Relaxed structures from a DFT study of these cases:
- HfCl4 adsorbed on a full inhibitor layer of HCOOH (bound by HCOOH → CHO2* + ½ H2; 6.7 per nm²) on bare Cu(111)
- the reaction [CHO2]* + HfCl4 → Cl* + [CHO2]HfCl3* at a full inhibitor layer of HCOOH (bound by HCOOH → CHO2* + ½ H2; 6.7 per nm²) on bare Cu(111)
- HfCl4 adsorbed on a full inhibitor layer of HCOOH (bound by HCOOH → CHO2* + ½ H2; 6.7 per nm²), less one molecule per cell, on bare Cu(111)

They can include metastable forms and reference structures, such as a clean host or a free molecule. Learned potentials proposed many of the starting structures, and made any amorphous part.

A slab (C10Cl4Cu108H10HfO20), relaxed in r2SCAN+rVV10 with the first 54 atoms held:
153
Lattice="13.0813 0 0 -6.5407 11.3288 0 0 0 27.5" pbc="T T F"
Cu 2.907 0 6
Cu 7.267 0 6
Cu 11.628 0 6
Cu 0.727 1.259 6
Cu 5.087 1.259 6
Cu 9.448 1.259 6
Cu -1.454 2.518 6
Cu 2.907 2.518 6
Cu 7.267 2.518 6
Cu 0.727 3.776 6
Cu 5.087 3.776 6
Cu 9.448 3.776 6
Cu -1.454 5.035 6
Cu 2.907 5.035 6
Cu 7.267 5.035 6
Cu -3.634 6.294 6
Cu 0.727 6.294 6
Cu 5.087 6.294 6
Cu -1.454 7.553 6
Cu 2.907 7.553 6
Cu 7.267 7.553 6
Cu -3.634 8.811 6
Cu 0.727 8.811 6
Cu 5.087 8.811 6
Cu -5.814 10.07 6
Cu -1.453 10.07 6
Cu 2.907 10.07 6
Cu 1.454 0 8.055
Cu 5.814 0 8.055
Cu 10.174 0 8.055
Cu -0.727 1.259 8.055
Cu 3.634 1.259 8.055
Cu 7.994 1.259 8.055
Cu 1.454 2.518 8.055
Cu 5.814 2.518 8.055
Cu 10.174 2.518 8.055
Cu -0.727 3.776 8.055
Cu 3.634 3.776 8.055
Cu 7.994 3.776 8.055
Cu -2.907 5.035 8.055
Cu 1.454 5.035 8.055
Cu 5.814 5.035 8.055
Cu -0.727 6.294 8.055
Cu 3.634 6.294 8.055
Cu 7.994 6.294 8.055
Cu -2.907 7.553 8.055
Cu 1.454 7.553 8.055
Cu 5.814 7.553 8.055
Cu -5.087 8.811 8.055
Cu -0.727 8.811 8.055
Cu 3.634 8.811 8.055
Cu -2.907 10.07 8.055
Cu 1.454 10.07 8.055
Cu 5.814 10.07 8.055
Cu 6.548 1.242 10.11
Cu 10.895 1.238 10.082
Cu 2.141 1.254 10.096
Cu -0.027 2.509 10.121
Cu 4.34 2.519 10.099
Cu 8.705 2.502 10.1
Cu 6.524 3.744 10.106
Cu -2.178 3.771 10.109
Cu 2.158 3.76 10.12
Cu 4.327 5.017 10.106
Cu 8.702 5.024 10.074
Cu -2.173 6.286 10.134
Cu 6.528 6.281 10.083
Cu 4.341 7.541 10.113
Cu 8.723 7.524 10.102
Cu -2.18 8.79 10.114
Cu 6.53 8.786 10.103
Cu -0.005 10.037 10.136
Cu -4.352 10.063 10.078
Cu 4.346 10.055 10.109
Cu -2.178 11.313 10.085
Cu 2.165 11.297 10.083
Cu 6.543 11.288 10.09
Cu -0.006 5.025 10.151
Cu 2.172 6.283 10.161
Cu -0.018 7.537 10.161
Cu 2.164 8.789 10.163
Cu 2.905 0.001 12.076
Cu 0.671 1.218 12.128
Cu 9.432 1.245 12.067
Cu 5.115 1.284 12.081
Cu 2.905 2.467 12.13
Cu 11.524 2.515 12.145
Cu 5.07 3.716 12.15
Cu 9.395 3.764 12.079
Cu 7.255 4.994 12.08
Cu 9.412 6.247 12.125
Cu 5.06 6.303 12.076
Cu 7.254 7.49 12.115
Cu -3.661 8.799 12.091
Cu 5.112 8.818 12.123
Cu -5.768 10.027 12.11
Cu -1.489 10.099 12.129
Cu 2.913 10.103 12.146
Cu 0.699 11.326 12.117
Cu 5.112 11.298 12.095
Cu 7.277 2.504 12.215
Cu 0.693 3.701 12.164
Cu -1.462 5.017 12.176
Cu 2.881 4.969 12.17
Cu 0.704 6.276 12.178
Cu 2.938 7.538 12.212
Cu -1.529 7.568 12.219
Cu 0.716 8.791 12.214
O 5.601 5.143 13.647
O 12.754 0.525 13.844
O 2.84 1.188 13.811
O 9.248 5.488 13.947
O -4.818 9.58 13.9
O 2.965 10.725 14.036
O 0.794 11.287 14.042
O 11.257 2.172 14.105
O 0.913 3.48 14.097
O 2.896 4.541 14.094
O -1.662 4.964 14.123
O 0.721 6.362 14.116
O 7.408 7.52 14.098
O -2.051 7.914 14.146
O 5.103 8.959 14.083
O -1.832 10.148 14.058
O 3.338 7.576 14.161
O 0.732 8.602 14.175
C 12.018 1.294 14.55
Cl 7.699 2.821 14.491
C -2.796 5.159 14.6
C 7.844 8.584 14.571
C 1.873 11.021 14.607
C 3.689 1.22 14.746
O 4.766 1.872 14.672
C 1.908 4.002 14.66
C 0.754 7.464 14.706
C 4.195 8.333 14.679
C -1.984 9.061 14.664
C 5.571 5.366 14.901
H 5.617 6.409 15.221
H 12.065 1.147 15.636
H 3.451 0.674 15.664
H 10.154 5.026 15.682
H 7.889 8.68 15.666
H 1.882 11.062 15.703
H 1.94 3.959 15.757
O 5.519 4.485 15.768
H 0.795 7.433 15.804
H 4.158 8.441 15.775
H -2.076 9.121 15.759
Hf 5.959 2.514 16.415
Cl 6.182 0.223 16.999
Cl 3.961 2.77 17.663
Cl 7.627 3.319 17.867

A slab (C10Cl4Cu108H10HfO20), relaxed in r2SCAN+rVV10 with the first 54 atoms held:
153
Lattice="13.0813 0 0 -6.5407 11.3288 0 0 0 27.5" pbc="T T F"
Cu 2.907 0 6
Cu 7.267 0 6
Cu 11.628 0 6
Cu 0.727 1.259 6
Cu 5.087 1.259 6
Cu 9.448 1.259 6
Cu -1.454 2.518 6
Cu 2.907 2.518 6
Cu 7.267 2.518 6
Cu 0.727 3.776 6
Cu 5.087 3.776 6
Cu 9.448 3.776 6
Cu -1.454 5.035 6
Cu 2.907 5.035 6
Cu 7.267 5.035 6
Cu -3.634 6.294 6
Cu 0.727 6.294 6
Cu 5.087 6.294 6
Cu -1.454 7.553 6
Cu 2.907 7.553 6
Cu 7.267 7.553 6
Cu -3.634 8.811 6
Cu 0.727 8.811 6
Cu 5.087 8.811 6
Cu -5.814 10.07 6
Cu -1.453 10.07 6
Cu 2.907 10.07 6
Cu 1.454 0 8.055
Cu 5.814 0 8.055
Cu 10.174 0 8.055
Cu -0.727 1.259 8.055
Cu 3.634 1.259 8.055
Cu 7.994 1.259 8.055
Cu 1.454 2.518 8.055
Cu 5.814 2.518 8.055
Cu 10.174 2.518 8.055
Cu -0.727 3.776 8.055
Cu 3.634 3.776 8.055
Cu 7.994 3.776 8.055
Cu -2.907 5.035 8.055
Cu 1.454 5.035 8.055
Cu 5.814 5.035 8.055
Cu -0.727 6.294 8.055
Cu 3.634 6.294 8.055
Cu 7.994 6.294 8.055
Cu -2.907 7.553 8.055
Cu 1.454 7.553 8.055
Cu 5.814 7.553 8.055
Cu -5.087 8.811 8.055
Cu -0.727 8.811 8.055
Cu 3.634 8.811 8.055
Cu -2.907 10.07 8.055
Cu 1.454 10.07 8.055
Cu 5.814 10.07 8.055
Cu 6.546 1.243 10.105
Cu 10.894 1.239 10.084
Cu 2.143 1.255 10.096
Cu -0.025 2.511 10.121
Cu 4.339 2.521 10.097
Cu 8.706 2.493 10.096
Cu 6.525 3.746 10.104
Cu -2.175 3.77 10.107
Cu 2.156 3.76 10.122
Cu 4.326 5.018 10.105
Cu 8.705 5.025 10.079
Cu -2.177 6.286 10.144
Cu 6.529 6.279 10.085
Cu 4.342 7.54 10.113
Cu 8.723 7.522 10.109
Cu -2.184 8.787 10.119
Cu 6.531 8.785 10.1
Cu -0.007 10.035 10.132
Cu -4.349 10.062 10.078
Cu 4.348 10.056 10.101
Cu -2.179 11.312 10.083
Cu 2.162 11.298 10.081
Cu 6.545 11.291 10.085
Cu -0.009 5.026 10.157
Cu 2.169 6.282 10.163
Cu -0.021 7.536 10.161
Cu 2.164 8.787 10.155
Cu 2.906 0.005 12.078
Cu 0.677 1.22 12.125
Cu 9.436 1.234 12.081
Cu 5.114 1.287 12.075
Cu 2.907 2.47 12.133
Cu 11.531 2.51 12.147
Cu 5.072 3.718 12.145
Cu 9.401 3.75 12.066
Cu 7.264 4.993 12.087
Cu 9.406 6.24 12.149
Cu 5.057 6.301 12.076
Cu 7.243 7.49 12.115
Cu -3.668 8.799 12.105
Cu 5.108 8.824 12.118
Cu -5.769 10.031 12.101
Cu -1.491 10.1 12.126
Cu 2.909 10.096 12.128
Cu 0.69 11.327 12.111
Cu 5.121 11.296 12.087
Cu 7.278 2.505 12.204
Cu 0.694 3.705 12.168
Cu -1.475 5.013 12.183
Cu 2.88 4.972 12.172
Cu 0.699 6.279 12.184
Cu 2.938 7.538 12.211
Cu -1.528 7.572 12.225
Cu 0.721 8.795 12.208
O 5.597 5.149 13.648
O -0.271 0.528 13.843
O 2.877 1.203 13.823
O -4.755 9.539 13.88
O 9.272 5.659 14.025
O 2.989 10.876 13.971
O 0.794 11.32 14.043
O 11.297 2.161 14.104
O 0.918 3.494 14.102
O 2.901 4.555 14.099
O -1.683 4.951 14.12
O 0.722 6.387 14.121
O 7.328 7.548 14.102
O 5.068 9.033 14.075
O -1.81 10.168 14.055
O 3.36 7.581 14.161
O -1.98 7.932 14.161
O 0.784 8.628 14.169
C 12.057 1.282 14.548
Cl 7.747 2.873 14.461
C -2.784 5.239 14.633
C 7.831 8.585 14.565
C 1.899 11.115 14.578
O 4.804 1.894 14.678
C 1.912 4.014 14.664
C 0.784 7.492 14.705
C 4.188 8.373 14.676
C -1.936 9.081 14.67
C 3.73 1.236 14.753
C 5.553 5.372 14.901
H 5.546 6.415 15.222
H 12.085 1.118 15.632
H 3.5 0.686 15.671
H -2.883 5.106 15.719
H 7.865 8.702 15.658
H 1.943 11.159 15.673
H 1.944 3.969 15.762
O 5.545 4.491 15.771
H 0.832 7.465 15.803
H 4.147 8.485 15.771
H -2.024 9.148 15.765
Hf 6.003 2.528 16.412
Cl 6.237 0.237 16.993
Cl 4.03 2.775 17.694
Cl 7.7 3.332 17.832

A slab (C10Cu108H10O20), relaxed in r2SCAN+rVV10 with the first 54 atoms held:
148
Lattice="13.0813 0 0 -6.5407 11.3288 0 0 0 22.5" pbc="T T F"
Cu 2.907 0 6
Cu 7.267 0 6
Cu 11.628 0 6
Cu 0.727 1.259 6
Cu 5.087 1.259 6
Cu 9.448 1.259 6
Cu -1.454 2.518 6
Cu 2.907 2.518 6
Cu 7.267 2.518 6
Cu 0.727 3.776 6
Cu 5.087 3.776 6
Cu 9.448 3.776 6
Cu -1.454 5.035 6
Cu 2.907 5.035 6
Cu 7.267 5.035 6
Cu -3.634 6.294 6
Cu 0.727 6.294 6
Cu 5.087 6.294 6
Cu -1.454 7.553 6
Cu 2.907 7.553 6
Cu 7.267 7.553 6
Cu -3.634 8.811 6
Cu 0.727 8.811 6
Cu 5.087 8.811 6
Cu -5.814 10.07 6
Cu -1.453 10.07 6
Cu 2.907 10.07 6
Cu 1.454 0 8.056
Cu 5.814 0 8.056
Cu 10.174 0 8.056
Cu -0.727 1.259 8.056
Cu 3.634 1.259 8.056
Cu 7.994 1.259 8.056
Cu 1.454 2.518 8.056
Cu 5.814 2.518 8.056
Cu 10.174 2.518 8.056
Cu -0.727 3.776 8.056
Cu 3.634 3.776 8.056
Cu 7.994 3.776 8.056
Cu -2.907 5.035 8.056
Cu 1.454 5.035 8.056
Cu 5.814 5.035 8.056
Cu -0.727 6.294 8.056
Cu 3.634 6.294 8.056
Cu 7.994 6.294 8.056
Cu -2.907 7.553 8.056
Cu 1.454 7.553 8.056
Cu 5.814 7.553 8.056
Cu -5.087 8.811 8.056
Cu -0.727 8.811 8.056
Cu 3.634 8.811 8.056
Cu -2.907 10.07 8.056
Cu 1.454 10.07 8.056
Cu 5.814 10.07 8.056
Cu 2.155 1.242 10.09
Cu 6.532 1.234 10.133
Cu 10.893 1.24 10.085
Cu -0.024 2.502 10.115
Cu 4.364 2.508 10.091
Cu 8.725 2.498 10.121
Cu 6.535 3.732 10.08
Cu 2.152 3.765 10.081
Cu 10.897 3.769 10.11
Cu -0.005 5.025 10.142
Cu 4.34 5.019 10.11
Cu 8.69 5.02 10.082
Cu -2.181 6.285 10.129
Cu 2.171 6.27 10.128
Cu 6.511 6.282 10.096
Cu 8.719 7.526 10.108
Cu 4.351 7.553 10.085
Cu -2.188 8.791 10.13
Cu 2.165 8.797 10.136
Cu 6.538 8.789 10.109
Cu -4.338 10.071 10.104
Cu 4.35 10.065 10.099
Cu -2.175 11.311 10.132
Cu 2.15 11.307 10.088
Cu 6.556 11.289 10.085
Cu -0.018 7.533 10.164
Cu -0.013 10.033 10.153
Cu 2.891 2.498 12.038
Cu 0.704 1.221 12.129
Cu 9.457 1.21 12.104
Cu 11.539 2.515 12.139
Cu 0.696 3.697 12.146
Cu 5.09 3.759 12.124
Cu 9.403 3.783 12.113
Cu 2.886 4.95 12.147
Cu -1.43 5.019 12.147
Cu 7.182 5.008 12.068
Cu 9.397 6.246 12.126
Cu 5.015 6.312 12.12
Cu 2.923 7.538 12.119
Cu 7.223 7.466 12.126
Cu -3.675 8.787 12.118
Cu 5.1 8.852 12.118
Cu -5.77 10.013 12.122
Cu 2.917 10.077 12.126
Cu 0.678 11.299 12.147
Cu 5.148 11.307 12.074
Cu 2.895 0.04 12.152
Cu 5.088 1.292 12.153
Cu 7.321 2.475 12.151
Cu 0.738 6.263 12.179
Cu -1.514 7.539 12.208
Cu 0.755 8.776 12.221
Cu -1.489 10.052 12.171
O 12.746 0.489 13.836
O 6.111 4.511 13.831
O 9.314 5.093 13.875
O 3.949 6.968 13.908
O -4.704 9.35 13.91
O 3.02 11.214 13.874
O 2.786 0.74 14.03
O 3.004 4.226 14.019
O 7.337 0.019 14.118
O 4.873 1.576 14.096
O 11.343 2.215 14.121
O 7.507 2.783 14.133
O 0.908 3.414 14.095
O -1.543 4.976 14.117
O 0.94 6.333 14.134
O 7.347 7.37 14.131
O 4.984 8.945 14.127
O -1.683 9.984 14.127
O -1.877 7.745 14.169
O 1.117 8.573 14.181
C 12.056 1.292 14.549
C 3.806 1.185 14.621
C 6.8 3.714 14.551
C 1.98 3.794 14.615
C -2.693 5.018 14.567
C 4.468 7.909 14.586
C 7.864 8.406 14.589
C 1.948 11.303 14.567
C 1.087 7.431 14.711
C -1.838 8.886 14.702
H 12.102 1.13 15.634
H 6.755 3.888 15.635
H 8.624 0.02 15.656
H 3.74 1.256 15.718
H 2.05 3.724 15.712
H -2.827 4.982 15.658
H 4.45 7.783 15.679
H 7.888 8.529 15.683
H 1.206 7.398 15.806
H -1.957 8.917 15.797

A slab (C10Cu108H10O20), relaxed in r2SCAN+rVV10 with the first 54 atoms held:
148
Lattice="13.0813 0 0 -6.5407 11.3288 0 0 0 22.5" pbc="T T F"
Cu 2.907 0 6
Cu 7.267 0 6
Cu 11.628 0 6
Cu 0.727 1.259 6
Cu 5.087 1.259 6
Cu 9.448 1.259 6
Cu -1.454 2.518 6
Cu 2.907 2.518 6
Cu 7.267 2.518 6
Cu 0.727 3.776 6
Cu 5.087 3.776 6
Cu 9.448 3.776 6
Cu -1.454 5.035 6
Cu 2.907 5.035 6
Cu 7.267 5.035 6
Cu -3.634 6.294 6
Cu 0.727 6.294 6
Cu 5.087 6.294 6
Cu -1.454 7.553 6
Cu 2.907 7.553 6
Cu 7.267 7.553 6
Cu -3.634 8.811 6
Cu 0.727 8.811 6
Cu 5.087 8.811 6
Cu -5.814 10.07 6
Cu -1.453 10.07 6
Cu 2.907 10.07 6
Cu 1.454 0 8.056
Cu 5.814 0 8.056
Cu 10.174 0 8.056
Cu -0.727 1.259 8.056
Cu 3.634 1.259 8.056
Cu 7.994 1.259 8.056
Cu 1.454 2.518 8.056
Cu 5.814 2.518 8.056
Cu 10.174 2.518 8.056
Cu -0.727 3.776 8.056
Cu 3.634 3.776 8.056
Cu 7.994 3.776 8.056
Cu -2.907 5.035 8.056
Cu 1.454 5.035 8.056
Cu 5.814 5.035 8.056
Cu -0.727 6.294 8.056
Cu 3.634 6.294 8.056
Cu 7.994 6.294 8.056
Cu -2.907 7.553 8.056
Cu 1.454 7.553 8.056
Cu 5.814 7.553 8.056
Cu -5.087 8.811 8.056
Cu -0.727 8.811 8.056
Cu 3.634 8.811 8.056
Cu -2.907 10.07 8.056
Cu 1.454 10.07 8.056
Cu 5.814 10.07 8.056
Cu 2.188 1.236 10.088
Cu 10.899 1.238 10.149
Cu 6.522 1.257 10.11
Cu -0.014 2.518 10.101
Cu 4.337 2.5 10.146
Cu 8.712 2.469 10.1
Cu 2.161 3.741 10.107
Cu 6.533 3.764 10.129
Cu 10.895 3.751 10.119
Cu -0.017 5.02 10.09
Cu 4.357 5.007 10.07
Cu 8.703 5.003 10.083
Cu -2.199 6.283 10.092
Cu 2.162 6.283 10.077
Cu 6.553 6.273 10.104
Cu -0.019 7.531 10.12
Cu 4.338 7.56 10.097
Cu 8.712 7.561 10.088
Cu -2.184 8.82 10.093
Cu 2.171 8.8 10.139
Cu 6.523 8.79 10.113
Cu -0.001 10.025 10.107
Cu -4.364 10.062 10.133
Cu 2.193 11.304 10.089
Cu 6.526 11.289 10.11
Cu 4.363 0.002 10.152
Cu 4.351 10.065 10.171
Cu 0.721 1.244 12.032
Cu 2.909 5.017 12.048
Cu 5.072 6.276 12.049
Cu 0.729 11.294 12.041
Cu 7.247 2.458 12.148
Cu 9.487 3.726 12.079
Cu 0.704 3.793 12.149
Cu 5.039 3.811 12.145
Cu -1.515 5.051 12.116
Cu 0.695 6.254 12.11
Cu 9.442 6.256 12.057
Cu -1.496 7.545 12.119
Cu 2.906 7.47 12.135
Cu 7.226 7.563 12.131
Cu -3.601 8.805 12.126
Cu -1.407 10.108 12.139
Cu 2.902 0.003 12.163
Cu 9.437 1.192 12.157
Cu 5.109 1.287 12.218
Cu -1.432 2.507 12.176
Cu 2.844 2.518 12.185
Cu 7.204 5.01 12.201
Cu 0.702 8.742 12.201
Cu 5.052 8.766 12.162
Cu 2.87 10.021 12.19
Cu 7.285 10.035 12.162
Cu 5.123 11.312 12.216
O 8.12 6.42 13.539
O 8.21 3.545 13.57
O 0.687 4.857 13.932
O -2.621 8.19 13.869
O 7.356 9.382 14.024
O 2.72 0.096 14.114
O 9.195 1.035 14.11
O 5.382 1.636 14.137
O 2.391 2.321 14.118
O -1.197 2.462 14.145
O 5.084 3.868 14.088
O -1.513 5.265 14.106
O 2.763 7.192 14.066
O 0.649 7.962 14.074
O 5.229 8.66 14.094
O -1.348 10.018 14.115
O 2.584 10.125 14.144
O 11.996 0.219 14.173
C -0.383 5.047 14.589
C 1.705 7.541 14.632
C 6.306 9.013 14.626
C -2 9.067 14.567
C 2.506 1.195 14.672
C 12.01 1.35 14.714
C 5.238 2.768 14.679
C 2.546 11.252 14.688
C 8.517 3.412 14.871
C 8.264 6.445 14.873
H 9.587 3.594 15.059
H 9.284 6.163 15.177
O 7.387 6.734 15.637
O 7.719 3.162 15.731
H -0.289 5.035 15.684
H 1.68 7.454 15.727
H -2.062 8.946 15.656
H 6.349 8.997 15.72
H 2.401 1.177 15.768
H 12.153 1.37 15.806
H 5.23 2.792 15.773
H 2.402 11.28 15.778

A slab (C10Cl4Cu108H10HfO20), relaxed in r2SCAN+rVV10 with the first 54 atoms held:
153
Lattice="13.0813 0 0 -6.5407 11.3288 0 0 0 27.5" pbc="T T F"
Cu 2.907 0 6
Cu 7.267 0 6
Cu 11.628 0 6
Cu 0.727 1.259 6
Cu 5.087 1.259 6
Cu 9.448 1.259 6
Cu -1.454 2.518 6
Cu 2.907 2.518 6
Cu 7.267 2.518 6
Cu 0.727 3.776 6
Cu 5.087 3.776 6
Cu 9.448 3.776 6
Cu -1.454 5.035 6
Cu 2.907 5.035 6
Cu 7.267 5.035 6
Cu -3.634 6.294 6
Cu 0.727 6.294 6
Cu 5.087 6.294 6
Cu -1.454 7.553 6
Cu 2.907 7.553 6
Cu 7.267 7.553 6
Cu -3.634 8.811 6
Cu 0.727 8.811 6
Cu 5.087 8.811 6
Cu -5.814 10.07 6
Cu -1.453 10.07 6
Cu 2.907 10.07 6
Cu 1.454 0 8.055
Cu 5.814 0 8.055
Cu 10.174 0 8.055
Cu -0.727 1.259 8.055
Cu 3.634 1.259 8.055
Cu 7.994 1.259 8.055
Cu 1.454 2.518 8.055
Cu 5.814 2.518 8.055
Cu 10.174 2.518 8.055
Cu -0.727 3.776 8.055
Cu 3.634 3.776 8.055
Cu 7.994 3.776 8.055
Cu -2.907 5.035 8.055
Cu 1.454 5.035 8.055
Cu 5.814 5.035 8.055
Cu -0.727 6.294 8.055
Cu 3.634 6.294 8.055
Cu 7.994 6.294 8.055
Cu -2.907 7.553 8.055
Cu 1.454 7.553 8.055
Cu 5.814 7.553 8.055
Cu -5.087 8.811 8.055
Cu -0.727 8.811 8.055
Cu 3.634 8.811 8.055
Cu -2.907 10.07 8.055
Cu 1.454 10.07 8.055
Cu 5.814 10.07 8.055
Cu 8.719 0.006 10.097
Cu 2.177 1.238 10.129
Cu 6.512 1.25 10.126
Cu 10.915 1.256 10.129
Cu 0.008 2.505 10.108
Cu 2.181 3.749 10.096
Cu 6.533 3.747 10.14
Cu 10.901 3.746 10.136
Cu -0.029 5.033 10.105
Cu 4.338 5.015 10.095
Cu 8.712 4.984 10.107
Cu -2.209 6.271 10.089
Cu 2.164 6.275 10.097
Cu 6.536 6.275 10.107
Cu -0.03 7.543 10.077
Cu 4.348 7.538 10.122
Cu 8.708 7.545 10.092
Cu -2.183 8.824 10.078
Cu 2.171 8.791 10.098
Cu 6.512 8.788 10.092
Cu -4.359 10.057 10.119
Cu 0.006 10.058 10.113
Cu 4.339 10.064 10.129
Cu -2.181 11.319 10.129
Cu 6.532 11.285 10.097
Cu 4.338 2.504 10.155
Cu 8.727 2.484 10.156
Cu 7.274 0.002 12.106
Cu 0.725 1.172 12.1
Cu 0.705 3.814 12.083
Cu 2.876 5.026 12.112
Cu 7.234 4.973 12.147
Cu 0.658 6.336 12.104
Cu 5.085 6.285 12.115
Cu 9.417 6.261 12.075
Cu -1.522 7.542 12.064
Cu 2.91 7.515 12.129
Cu 7.227 7.556 12.115
Cu -3.588 8.792 12.119
Cu 0.688 8.775 12.12
Cu 2.828 10.032 12.111
Cu 7.296 9.982 12.117
Cu -1.396 10.09 12.144
Cu 5.108 11.287 12.15
Cu 9.536 1.211 12.187
Cu 5.053 1.27 12.193
Cu -1.381 2.54 12.181
Cu 2.834 2.499 12.201
Cu 7.271 2.499 12.174
Cu 9.46 3.72 12.181
Cu 5.062 3.759 12.162
Cu -1.491 5.066 12.154
Cu 5.031 8.808 12.158
Cu -3.636 11.279 12.161
O 8.131 6.099 13.69
O 1.42 4.666 13.829
O -0.007 0.483 13.897
O 0.557 7.543 13.855
O -2.594 8.121 13.87
O 7.357 8.888 13.926
O 7.463 1.731 13.989
O 2.297 10.173 14.041
O 10.113 0.684 14.086
O 4.781 1.272 14.133
O 9.668 3.746 14.135
Cl 4.739 5.073 14.107
O -1.714 5.222 14.102
O 2.776 7.374 14.097
O 5.133 9.063 14.14
O -1.14 9.803 14.13
O -3.572 11.269 14.114
O -0.837 2.542 14.151
O 2.384 2.686 14.183
C -0.416 1.458 14.598
C 1.877 3.749 14.585
C 1.626 7.447 14.552
C -1.837 8.873 14.568
C 6.286 9.007 14.608
C 2.961 11.059 14.633
C 3.852 0.629 14.684
C -2.534 4.459 14.675
C 8.221 6.393 14.918
C 7.137 2.214 15.092
H -3.972 6.952 15.23
O 6.908 3.439 15.291
H 1.5 7.426 15.643
H -1.813 8.669 15.648
H -0.378 1.327 15.689
H 1.821 3.921 15.668
H 6.399 9.048 15.7
H 3.016 10.99 15.731
H 3.818 0.671 15.78
H -2.493 4.434 15.775
O 7.36 6.103 15.773
H 7.067 1.528 15.948
Hf 5.935 4.771 16.579
Cl 4.264 3.153 17.056
Cl 4.647 6.684 17.154
Cl 7.273 4.37 18.447

A slab (C10Cl4Cu108H10HfO20), relaxed in r2SCAN+rVV10 with the first 54 atoms held:
153
Lattice="13.0813 0 0 -6.5407 11.3288 0 0 0 27.5" pbc="T T F"
Cu 2.907 0 6
Cu 7.267 0 6
Cu 11.628 0 6
Cu 0.727 1.259 6
Cu 5.087 1.259 6
Cu 9.448 1.259 6
Cu -1.454 2.518 6
Cu 2.907 2.518 6
Cu 7.267 2.518 6
Cu 0.727 3.776 6
Cu 5.087 3.776 6
Cu 9.448 3.776 6
Cu -1.454 5.035 6
Cu 2.907 5.035 6
Cu 7.267 5.035 6
Cu -3.634 6.294 6
Cu 0.727 6.294 6
Cu 5.087 6.294 6
Cu -1.454 7.553 6
Cu 2.907 7.553 6
Cu 7.267 7.553 6
Cu -3.634 8.811 6
Cu 0.727 8.811 6
Cu 5.087 8.811 6
Cu -5.814 10.07 6
Cu -1.453 10.07 6
Cu 2.907 10.07 6
Cu 1.454 0 8.055
Cu 5.814 0 8.055
Cu 10.174 0 8.055
Cu -0.727 1.259 8.055
Cu 3.634 1.259 8.055
Cu 7.994 1.259 8.055
Cu 1.454 2.518 8.055
Cu 5.814 2.518 8.055
Cu 10.174 2.518 8.055
Cu -0.727 3.776 8.055
Cu 3.634 3.776 8.055
Cu 7.994 3.776 8.055
Cu -2.907 5.035 8.055
Cu 1.454 5.035 8.055
Cu 5.814 5.035 8.055
Cu -0.727 6.294 8.055
Cu 3.634 6.294 8.055
Cu 7.994 6.294 8.055
Cu -2.907 7.553 8.055
Cu 1.454 7.553 8.055
Cu 5.814 7.553 8.055
Cu -5.087 8.811 8.055
Cu -0.727 8.811 8.055
Cu 3.634 8.811 8.055
Cu -2.907 10.07 8.055
Cu 1.454 10.07 8.055
Cu 5.814 10.07 8.055
Cu 8.719 0.01 10.09
Cu 2.185 1.238 10.128
Cu 6.529 1.236 10.15
Cu 10.902 1.253 10.133
Cu -0.002 2.5 10.097
Cu 2.188 3.747 10.091
Cu 10.897 3.747 10.136
Cu 6.524 3.754 10.124
Cu -0.028 5.034 10.092
Cu 4.336 5.014 10.102
Cu 8.704 4.986 10.115
Cu -2.216 6.27 10.088
Cu 2.166 6.274 10.103
Cu 6.532 6.277 10.119
Cu -0.033 7.537 10.074
Cu 4.347 7.535 10.124
Cu 8.704 7.544 10.099
Cu -2.184 8.821 10.078
Cu 2.167 8.79 10.087
Cu 6.516 8.785 10.096
Cu -4.352 10.059 10.124
Cu 0.005 10.057 10.117
Cu 4.35 10.067 10.115
Cu -2.177 11.314 10.134
Cu 6.543 11.285 10.083
Cu 4.344 2.495 10.153
Cu 8.724 2.497 10.157
Cu 0.727 1.181 12.085
Cu 7.274 2.462 12.147
Cu 0.698 3.789 12.052
Cu 5.034 3.752 12.149
Cu 2.866 5.025 12.128
Cu 7.219 4.98 12.143
Cu -1.479 5.063 12.135
Cu 0.66 6.322 12.101
Cu 5.066 6.279 12.134
Cu 9.408 6.258 12.089
Cu -1.526 7.532 12.064
Cu 2.902 7.531 12.133
Cu 7.214 7.564 12.141
Cu -3.592 8.789 12.121
Cu 0.692 8.753 12.102
Cu 5.027 8.806 12.145
Cu 2.877 10.038 12.071
Cu 7.305 9.989 12.112
Cu -1.401 10.073 12.149
Cu 5.113 11.295 12.128
Cu 5.078 1.249 12.196
Cu 9.504 1.238 12.193
Cu -1.399 2.528 12.178
Cu 2.839 2.489 12.203
Cu 9.474 3.742 12.203
Cu -3.634 11.284 12.18
Cu 0.767 11.302 12.156
O 8.058 6.124 13.691
O 1.439 4.679 13.783
O 0.517 7.546 13.846
O 12.844 0.394 13.858
O -2.674 8.104 13.877
O 7.319 8.899 13.928
O 1.747 10.491 13.89
O 7.113 3.064 13.982
O 2.982 0 14.139
O 4.835 1.28 14.141
Cl 4.72 5.049 14.116
O -1.588 5.247 14.087
O 2.74 7.507 14.106
O 5.091 9.074 14.114
O -1.21 9.78 14.134
O 9.693 0.882 14.183
O -0.92 2.496 14.165
O 2.348 2.683 14.189
O 9.712 3.875 14.163
C -0.526 1.396 14.588
C 1.818 3.743 14.565
C 1.582 7.503 14.552
C -1.916 8.857 14.573
C 6.241 9.047 14.594
C 2.525 11.214 14.592
C 3.884 0.671 14.701
C -2.44 4.539 14.682
C 8.155 6.301 14.942
C 6.989 2.585 15.122
H 7.195 1.524 15.303
H 9.056 6.814 15.297
H 1.662 3.903 15.637
H 1.45 7.457 15.641
H 2.645 10.92 15.645
H -0.396 1.266 15.671
H -1.894 8.657 15.654
H 6.344 9.141 15.682
H 3.848 0.735 15.796
H -2.377 4.518 15.781
O 7.298 5.954 15.776
O 6.64 3.266 16.129
Hf 5.727 5.002 16.812
Cl 4.634 7.106 16.916
Cl 3.8 3.701 17.292
Cl 6.801 4.987 18.871
